Relaxed crystal structures

Bi3AuO6 (P2/m), relaxed in r2SCAN:
{"group": "P2/m", "cell": {"a": 3.981, "b": 5.66, "c": 6.98, "beta": 100.2}, "sites": [["Bi", "1a", 0, 0, 0], ["Bi", "2n", 0.3904, 0.5, 0.7389], ["Au", "1c", 0, 0, 0.5], ["O", "2j", 0.5, 0.2674, 0], ["O", "4o", 0.0679, 0.2424, 0.3016]]}
